Relaxed surfaces of Mg3AlZn16O21H20F19 (P1)

Miller indices refer to the conventional cell with roughly a = 8.0 Å, b = 9.1 Å, c = 10.4 Å, alpha = 80.6°, beta = 107.9°, gamma = 98.8°. A slab's termination, or an adsorbate's site, needn't be the most stable one. Unless it was free, the lattice is the bulk crystal's, which may come from another functional.

A (001) slab (2 Al, 38 F, 40 H, 6 Mg, 42 O and 32 Zn atoms), relaxed in r2SCAN with the first 100 atoms held:
160
Lattice="7.9919 0 0 -1.3604 9.0459 0 0 0 35.0031" pbc="T T F"
F 3.72 4.003 11.644
H 0.817 5.831 11.586
O 0.789 8.589 11.739
H 0.416 2.432 11.781
Zn 4.917 6.039 11.889
H 2.55 0.32 12.164
O 0.76 3.254 12.182
O 5.945 7.797 12.185
O 5.779 2.425 12.538
Zn 6.58 0.576 12.57
F 3.047 6.878 12.725
F 3.288 1.757 12.823
Zn 7.025 4.173 12.786
F 0.238 5.937 13.206
H 3.023 4.449 13.25
Zn -0.333 7.949 13.295
H 5.399 2.476 13.441
F 0.342 0.904 13.638
O 5.476 5.213 13.657
H 3.717 8.134 13.701
Zn 1.502 2.732 13.958
H 5.91 5.965 14.104
O 4.055 8.955 14.11
O 2.66 4.419 14.151
Zn 1.877 6.238 14.53
O 1.22 8.137 14.609
F -0.285 3.49 14.71
Zn 3.748 0.778 14.828
F 6.494 7.342 14.983
F 4.919 2.558 15.068
H 7.693 1.043 15.202
Zn 4.361 4.598 15.262
H 0.796 8.175 15.49
O 2.212 1.836 15.589
F 3.679 6.583 15.573
H 0.443 4.756 15.766
Zn 4.864 8.356 15.903
H 2.644 2.584 16.05
O 7.338 1.008 16.111
O 0.798 5.57 16.169
Zn 6.56 2.843 16.432
O 5.919 4.751 16.545
F 4.46 0.124 16.694
Zn -0.907 6.434 16.805
F 3.195 3.982 16.945
F 0.222 8.319 17.087
H 3.061 6.722 17.156
Mg 1.036 1.204 17.258
H 5.508 4.752 17.433
F 0.387 3.085 17.52
H 5.053 1.478 17.633
O 5.545 7.483 17.608
O 5.444 2.267 18.048
Zn 1.614 4.967 17.99
O 2.713 6.715 18.068
H 5.974 8.231 18.058
Zn 1.971 8.537 18.399
O 2.666 1.369 18.493
F -0.197 5.784 18.7
Zn 3.738 3.136 18.828
F -0.077 0.634 18.959
H -0.15 3.313 19.129
F 5.039 4.841 19.057
Zn 4.396 6.869 19.256
H 2.253 1.421 19.369
F 3.807 8.937 19.504
O 2.174 4.04 19.639
H 0.467 7.117 19.58
Mg 6.263 1.579 19.779
O 0.833 7.922 19.993
O -0.458 3.286 20.059
Zn 6.648 5.154 20.341
H 2.837 5.427 20.362
O 6.054 7.083 20.489
F 4.624 2.396 20.65
Mg -0.821 8.815 20.749
O 3.246 6.219 20.811
F 1.589 1.673 20.975
H 4.502 0.058 21.066
Al 1.16 3.534 21.063
F 0.549 5.258 21.43
H 5.638 7.086 21.372
O 6.971 0.798 21.524
H 5.237 3.687 21.567
Zn 1.747 7.293 21.675
H 7.371 1.575 21.95
O 4.134 0.006 21.97
O 5.581 4.509 21.968
O 2.608 3.68 22.323
Zn 3.409 1.83 22.356
F -0.124 8.133 22.51
F 0.117 3.012 22.608
Zn 3.854 5.428 22.572
H -0.147 5.704 23.035
F 5.059 7.191 22.991
Zn 5.849 0.158 23.08
H 2.229 3.73 23.226
F 5.164 2.159 23.423
O 2.305 6.467 23.443
H 1.907 0.343 23.487
F 5.937 2.925 7.25
H 6.332 5.657 7.287
H 0.766 1.458 7.569
O 5.996 5.725 8.189
O 4.373 9.033 8.261
O 0.432 1.068 8.377
Zn 4.977 3.978 8.497
H 3.429 8.968 8.483
Zn 6.65 1.696 8.789
Zn 5.19 7.456 8.783
F 3.172 4.53 8.852
F 0.325 3.904 9.082
F 1.692 8.471 9.238
H 3.053 2.08 9.341
Zn -0.423 5.636 9.609
H 3.633 5.879 9.748
F -1.002 7.641 9.723
Mg 1.428 0.346 9.929
O 5.39 2.734 9.91
O 2.724 2.064 10.249
O 4.02 6.664 10.191
Zn 1.816 3.908 10.429
H 6.035 4.066 10.631
O 1.242 5.855 10.705
F 7.793 1.086 10.921
Mg 2.358 7.64 10.893
O 6.379 4.925 11.025
F 4.761 0.423 11.228
Al 4.336 2.244 11.295
H 6.332 7.905 11.3
Zn 6.344 3.962 23.685
O 2.281 1.135 23.911
O -0.511 5.658 23.943
H 2.746 7.236 23.858
Zn 6.668 7.493 24.341
O 7.405 0.392 24.426
F 4.528 4.722 24.571
Zn 0.661 2.004 24.664
F 3.303 8.634 24.745
F 1.709 3.794 24.784
H 4.244 2.152 24.893
Zn 1.19 5.896 24.966
H 7.076 0.446 25.338
O 7.061 3.162 25.39
F 0.453 7.765 25.362
H 5.2 6.087 25.707
Zn 2.862 0.432 25.839
O 4.007 2.183 25.839
H -0.413 3.879 25.776
O 5.546 6.958 25.946
Zn 3.354 4.034 26.146
F 1.313 1.463 26.485
Zn 4.151 8.048 26.512
O 2.18 5.488 26.565
Mg 5.743 2.494 26.719
F 6.33 0.749 27.056
H 2.291 6.223 27.18
O 2.435 8.339 27.262
F 4.919 3.999 27.483
H 2.421 8.705 28.149

A (101) slab (2 Al, 38 F, 40 H, 6 Mg, 42 O and 32 Zn atoms), relaxed in r2SCAN with the first 65 atoms held:
160
Lattice="9.1476 0 0 2.9009 14.6122 0 0 0 24.7092" pbc="T T F"
F 7.537 10.772 10.317
O 6.051 3.397 10.366
H 4.421 7.457 10.413
H 5.139 11.409 10.45
H 2.925 0.342 10.641
O 9.054 13.236 10.633
Zn 4.785 1.845 10.685
F 3.514 5.031 10.844
Zn 5.615 5.413 10.768
F 7.747 5.783 10.768
Zn 7.078 12.91 10.819
Zn 6.429 8.931 10.852
O 5.163 12.283 10.875
H 9.154 14.133 11.01
H 6.727 3.301 11.059
O 5.143 7.37 11.097
O 3.677 0.262 11.256
O 11.823 13.859 11.39
F 10.306 6.672 11.509
H 8.012 7.299 11.504
O 2.727 9.132 11.544
H 8.679 10.795 11.612
F 1.281 1.743 11.739
Zn 10.548 12.338 11.737
F 6.481 0.995 11.83
Mg 8.472 1.299 11.787
Mg 9.254 4.975 11.866
O 8.015 8.18 11.927
Zn 9.927 8.769 11.915
H 2.834 10.009 11.968
H 3.351 13.768 12.093
O 9.441 10.73 12.221
F 8.074 3.318 12.257
F 4.036 2.664 12.498
O 5.529 9.796 12.452
H 1.586 3.19 12.602
H 2.343 6.694 12.724
Zn 4.27 8.19 12.728
O 5.581 4.997 12.803
Zn 5.087 11.757 12.845
F 7.151 12.247 12.822
Zn 3.585 4.675 12.894
F 2.987 11.443 12.867
Zn 2.959 0.949 13.088
O 1.605 4.042 13.085
H 6.208 9.693 13.146
H 5.644 5.893 13.183
O 3.105 6.619 13.331
F 4.651 13.809 13.262
F 9.796 13.138 13.528
O 8.376 5.711 13.552
H 7.38 13.746 13.602
H 5.256 2.618 13.724
O 8.392 0.91 13.8
Mg 7.127 4.16 13.909
Zn 7.91 7.647 13.902
F 9.991 8.16 13.902
O 4.524 0.001 14.049
Zn 6.437 0.566 13.984
F 5.835 7.391 14.013
Zn 8.729 11.401 14.028
H 8.505 1.795 14.183
H 9.085 5.616 14.211
F 7.484 9.7 14.323
O 5.998 2.537 14.353
O 3.72 1.047 7.01
H 6.907 11.549 7.147
H 4.656 0.891 7.203
F 5.059 8.347 7.159
H 2.737 9.377 7.199
O 6.714 10.648 7.419
H 3.686 12.826 7.36
F 1.555 2.685 7.642
F 5.447 3.332 7.588
Zn 3.486 2.948 7.693
Zn 4.87 10.432 7.685
O 2.95 10.063 7.839
H 10.307 11.415 7.839
O 4.508 12.652 7.84
Zn 5.69 14.227 7.784
F 3.218 5.147 7.907
O 9.376 11.657 7.928
Zn 4.27 6.855 8.085
H 5.753 4.969 8.244
F 8.032 4.307 8.284
O 9.58 6.716 8.404
H 6.525 8.436 8.357
H 9.706 7.661 8.543
Mg 8.259 10.175 8.632
F 11.279 13.823 8.57
F 6.029 0.825 8.711
Zn 7.001 2.706 8.736
O 5.833 5.835 8.696
Zn 7.756 6.334 8.732
F 7.157 13.26 8.712
Zn 9.317 13.433 8.675
O 7.242 8.401 9.016
H 8.498 0.878 9.273
O 3.07 7.652 9.331
F 1.777 0.291 9.375
H 9.312 4.392 9.404
Zn 1.937 6.006 9.509
F 10.046 9.318 9.521
Zn 1.28 2.405 9.604
Al 2.771 9.428 9.631
O 8.497 1.75 9.711
O 3.314 2.698 9.678
F 4.64 9.85 9.726
Zn 3.625 13.128 9.768
H 3.358 3.597 10.066
O 0.881 4.35 10.074
F 2.52 11.263 10.069
O 1.924 1.718 14.533
F 3.482 9.033 14.491
H 10.275 9.692 14.536
H 11.226 13.119 14.516
Al 1.668 3.439 14.911
O 5.075 11.477 14.869
Zn 0.903 0.158 14.997
F 8.84 3.359 14.961
F 3.392 4.013 15.015
O 10.285 10.558 14.987
Zn 3.135 11.036 15.038
Zn 2.556 7.31 15.109
H 5.12 12.379 15.252
O 2.694 13.069 15.27
F 1.234 5.399 15.362
F 6.273 4.762 15.683
O 7.728 12.195 15.757
H 4.069 5.643 16.008
O 7.741 7.434 15.987
Zn 6.58 10.593 15.981
Zn 7.13 14.378 15.978
Zn 5.714 7.38 16.059
F 5.275 13.823 16.15
F 9.247 14.54 16.143
Zn 5.47 2.926 16.196
O 4 6.57 16.276
H 7.937 8.323 16.379
H 8.417 12.127 16.438
H 3.29 1.875 16.748
O 4.21 1.571 16.782
O 1.524 3.123 16.759
Zn 9.23 6.406 16.756
O 10.573 7.884 16.774
O 5.593 9.183 16.793
Mg 10.803 13.685 16.795
H 4.671 9.465 16.917
Mg 10.221 10.126 16.927
F 8.924 0.671 16.994
F 2.99 10.287 16.981
Zn 8.76 2.993 17.093
F 8.364 9.757 17.077
H 1.841 3.841 17.314
H 2.137 7.678 17.396
O 6.938 2.681 17.499
F 10.07 12.061 17.473
H 6.811 1.788 17.832
O 8.806 4.925 17.84
H 7.944 5.042 18.251

A (110) slab (2 Al, 38 F, 40 H, 6 Mg, 42 O and 32 Zn atoms), relaxed in r2SCAN with the first 67 atoms held:
160
Lattice="10.3624 0 0 -3.957 12.395 0 0 0 27.0139" pbc="T T F"
Zn 2.662 1.022 11.241
F 7.136 7.326 11.205
O 4.413 7.169 11.335
O 1.851 8.7 11.487
H 7.969 1.01 11.563
H 0.889 8.635 11.637
Mg 5.712 8.705 11.637
F -0.802 8.681 11.773
O 7.049 10.236 11.798
Zn 2.395 4.007 11.882
F 1.878 11.662 11.922
F 4.319 10.196 11.994
H 0.178 11.658 12.004
Mg 5.716 11.738 12.039
H 7.777 3.971 12.095
O -0.789 11.697 12.152
F 0.678 0.804 12.265
Zn 2.615 7.018 12.301
O 8.344 0.819 12.443
O 5.805 2.308 12.625
H 4.839 2.257 12.749
H 7.97 7.113 12.668
H -2.939 10.09 12.684
Zn 9.577 2.361 12.846
F 3.138 2.282 12.867
O 0.613 3.831 12.876
Mg 2.441 10.02 12.943
O 8.172 3.828 13
F 5.801 5.429 13.022
Zn -0.809 5.304 13.088
H 4.113 5.309 13.069
O 3.148 5.311 13.233
F 0.716 6.805 13.325
Zn 6.565 0.661 13.454
O -2.019 6.892 13.543
H 1.547 0.67 13.751
H 0.993 3.731 13.77
O 5.795 8.444 13.766
Zn -0.633 8.276 13.917
H 4.826 8.348 13.875
F 3.114 8.373 13.87
O 0.582 9.853 13.984
Zn 6.431 3.665 14.051
F 5.839 11.179 14.149
H 4.089 11.306 14.215
Zn -0.735 11.364 14.188
F -2.369 9.78 14.304
O 3.128 11.349 14.346
F 4.687 0.451 14.459
Zn 6.558 6.656 14.524
O 1.929 0.448 14.623
O -0.608 1.909 14.846
H 1.644 6.726 14.869
H 0.975 9.759 14.875
H 8.794 1.842 15.018
Zn 3.301 1.934 14.991
O 4.597 3.499 15.063
F 7.095 1.923 15.151
F -0.569 5.004 15.23
Al 6.278 9.638 15.191
F 1.811 3.428 15.27
Zn 3.241 4.993 15.27
H 8.075 4.969 15.34
O 7.114 4.978 15.509
F 4.735 6.48 15.546
Zn 0.199 0.288 15.697
O 2.014 6.518 15.746
H 8.279 3.433 7.442
F 4.548 12.189 7.593
O 0.466 1.704 7.925
H 1.003 0.913 8.057
H -0.069 7.893 8.125
O 2.632 4.595 8.176
O 8.207 3.148 8.354
Zn 1.391 3.193 8.576
H 3.41 4.509 8.746
Zn 9.012 1.401 8.767
F -0.002 4.638 8.791
F 8.157 5.919 8.785
Zn 1.707 6.146 8.824
O 0.438 7.632 8.903
Zn 4.88 10.863 8.908
F 3.073 7.606 8.988
H 4.111 1.502 9.244
H 7.449 9.049 9.156
O -1.955 9.076 9.282
Zn 1.732 9.035 9.532
F 5.582 9.242 9.63
F 0.418 10.634 9.64
O 3.031 10.593 9.585
Al 8.623 4.424 9.656
F -2.03 12.218 9.751
H -3.685 12.262 9.889
F 7.134 1.144 9.994
Zn 1.743 12.101 9.955
O 5.704 12.262 10.029
O 4.513 1.314 10.1
Zn -1.44 7.4 10.094
H 4.055 7.354 10.438
O 1.804 2.685 10.487
H 3.353 10.411 10.49
F 9.401 2.974 10.552
O 7.02 4.296 10.559
H 0.871 2.562 10.739
Zn 5.895 2.757 10.651
F 4.269 4.202 10.717
Zn -1.605 10.405 10.691
F 1.775 5.746 10.81
H 0.035 5.606 10.872
O -0.931 5.655 10.977
Zn 5.787 5.685 11.022
O -0.559 7.928 15.946
H 4.967 3.406 15.953
O 4.678 9.52 16.04
H -1.51 7.88 16.114
F 7.009 8.132 16.068
Zn 3.391 8.025 16.206
F -0.729 10.949 16.239
Zn -0.011 3.279 16.315
H -2.308 10.846 16.295
Zn 3.416 10.93 16.334
F 1.864 9.472 16.368
O -3.293 10.828 16.43
H 1.462 12.262 16.628
F 8.741 0.162 16.731
Zn 0.275 6.321 16.891
Mg 7.314 1.497 17.04
H 5.509 6.207 17.031
O 3.304 1.547 17.086
H 2.316 1.616 17.142
F 0.736 1.584 17.156
O 2.261 12.271 17.17
F 3.458 4.459 17.351
Zn 0.027 9.315 17.413
O 8.514 3.044 17.515
Mg 7.248 4.605 17.475
F 5.927 2.999 17.577
O 0.578 4.573 17.673
H 1.534 4.472 17.756
O 5.869 6.024 17.924
F -1.896 6.069 17.88
O 3.398 7.568 18.196
Zn 7.118 7.582 18.169
H 9.11 3.014 18.272
F 0.78 7.653 18.319
Mg 4.124 2.888 18.429
H 2.445 7.673 18.412
O -1.802 8.96 18.423
Zn -3.274 10.403 18.389
Zn -0.469 12.367 18.368
H 5.044 8.91 18.649
O 0.426 10.724 18.732
H 1.359 10.958 18.669
Zn 4.034 5.922 18.782
O 5.959 8.981 18.958
F -2.306 11.91 18.972
H -1.398 8.904 19.297
F 4.197 1.381 19.568
O 4.167 4.352 19.787
H 4.063 4.3 20.735

A (011) slab (2 Al, 38 F, 40 H, 6 Mg, 42 O and 32 Zn atoms), relaxed in r2SCAN with the first 84 atoms held:
160
Lattice="7.9919 0 0 1.8103 12.5081 0 0 0 30.2158" pbc="T T F"
H 8.123 9.299 11.459
H 5.874 11.475 11.468
F 2.197 1.45 11.618
F 4.857 7.564 11.599
H 7.72 5.916 11.743
H 2.254 3.863 11.833
Mg 1.892 11.253 11.847
F 5.006 2.458 11.962
O 7.755 8.559 11.981
Zn 3.687 5.753 12.222
O 7.729 3.251 12.314
O 2.599 9.401 12.323
Zn 5.549 0.459 12.473
O 2.608 4.055 12.721
F 5.209 10.376 12.666
H 1.66 0.333 12.799
Zn 1.478 7.786 12.792
H 7.319 2.556 12.869
F 8.245 11.081 13.029
F 5.49 5.152 13.142
H 5.527 7.582 13.19
H 3 9.552 13.196
Zn 3.424 2.255 13.383
F 8.305 6.087 13.368
O 3.162 12.097 13.357
Zn 7.03 9.394 13.649
O 3.985 0.388 13.685
Zn 0.903 4.095 13.793
O 3.031 6.874 13.757
F 6.849 1.342 13.949
O 5.865 7.774 14.087
H 4.871 4 14.237
Al 4.781 11.466 14.177
H 2.606 6.208 14.336
F 1.613 2.208 14.464
F 8.784 8.763 14.571
H 8.858 11.167 14.609
Zn 6.675 5.999 14.735
F 3.738 9.932 14.731
O 4.524 3.282 14.799
Zn 0.466 0.532 14.994
O 7.356 4.121 15.114
O 6.228 10.571 15.075
H 4.648 0.686 15.221
Zn 4.198 7.754 15.213
F 2.033 5.05 15.443
O 9.202 11.366 15.502
Zn 6.207 2.449 15.66
H 8.143 7.626 15.654
H 5.849 9.896 15.677
F 4.17 12.253 15.753
F 4.91 5.886 15.864
H 7.784 4.235 15.979
O 5.057 0.828 16.12
H 2.277 2.35 16.056
O 7.788 6.893 16.192
Zn 1.952 9.652 16.2
Zn 3.781 4.159 16.431
O 2.662 7.817 16.515
O 7.865 1.618 16.596
Zn 7.475 11.466 16.598
F 5.369 8.675 16.756
O 2.643 2.528 16.943
H 7.448 0.929 17.147
Mg 1.486 6.118 17.061
H 3.473 11.275 17.102
F 8.157 9.535 17.262
F 5.617 3.543 17.432
H 3.094 7.923 17.387
Zn 3.557 0.821 17.498
H 5.503 5.995 17.508
O 3.11 10.551 17.64
F 8.364 4.432 17.674
Zn 7.01 7.785 17.828
O 3.116 5.255 17.958
O 5.926 11.432 17.953
Mg 0.99 2.493 18.113
F 8.68 12.236 18.238
O 5.893 6.162 18.384
H 4.952 2.425 18.536
H 2.703 4.601 18.545
Zn 4.811 9.794 18.473
F 1.686 0.69 18.676
F 8.829 7.085 18.695
H 8.366 11.041 7.324
H 2.314 5.429 7.509
O 8.075 10.363 7.938
H 7.771 7.594 8.119
H 0.944 1.61 8.322
F 5.283 11.843 8.369
O 2.482 5.439 8.453
Zn 1.387 9.321 8.882
O 8.225 7.61 8.969
H 5.234 9.046 8.982
O 3.907 2.127 9.127
O 1.093 1.214 9.179
H 4.853 2.18 9.325
Zn 3.262 3.843 9.313
H 3.058 7.758 9.265
O 3.119 8.721 9.291
Zn 6.747 10.97 9.263
F 6.718 3.069 9.71
Zn 0.98 5.819 9.696
Mg 2.829 0.51 9.849
O 5.795 9.229 9.751
H 4.73 5.7 10.013
F 1.508 3.937 10.308
H 6.862 0.318 10.432
O 4.454 4.943 10.539
Zn 6.724 7.676 10.546
F 8.754 10.363 10.465
F 3.531 11.266 10.623
Zn 0.322 2.15 10.689
O 6.305 12.079 10.837
O 7.313 5.822 10.852
Mg 4.104 9.401 11
F 2.097 6.665 11.135
O 7.216 0.502 11.309
Zn 6.145 4.046 11.337
H 6.382 11.561 18.811
Mg 6.688 4.331 18.899
H 8.903 9.54 18.958
O 4.571 1.7 19.058
F 3.66 8.108 19.087
Zn 2.356 11.416 19.305
O 7.42 2.49 19.388
O 6.339 8.829 19.437
H 8.423 5.771 19.628
Zn 4.216 6.036 19.622
F 2.059 3.504 19.704
Zn 6.253 0.925 19.91
O 9.252 9.668 19.862
H 5.893 8.151 19.979
H 2.681 0.806 20.086
F 5.156 4.258 20.148
F 4.091 10.743 20.248
H 7.768 2.698 20.271
O 8.047 5.13 20.26
Zn 1.972 7.823 20.298
F 7.012 11.681 20.346
O 2.588 6.084 20.709
Zn 7.452 9.74 20.835
O 7.887 -0.001 20.879
Zn 4.104 2.596 20.892
O 2.914 0.93 21.025
Al 1.668 4.57 21.233
F 5.606 6.845 21.262
H 9.299 11.912 21.525
F 8.264 8 21.649
F 5.671 1.728 21.657
Zn 7.333 6.272 21.686
Zn 5.162 11.657 21.742
F 0.686 2.961 21.768
Zn 1.177 1.108 21.917
O 3.094 3.785 22.085
O 6.35 10.298 22.344
H 3.674 4.435 22.489
F 8.763 5.356 22.646
H 6.022 9.646 22.966
F 3.677 12.191 23.032
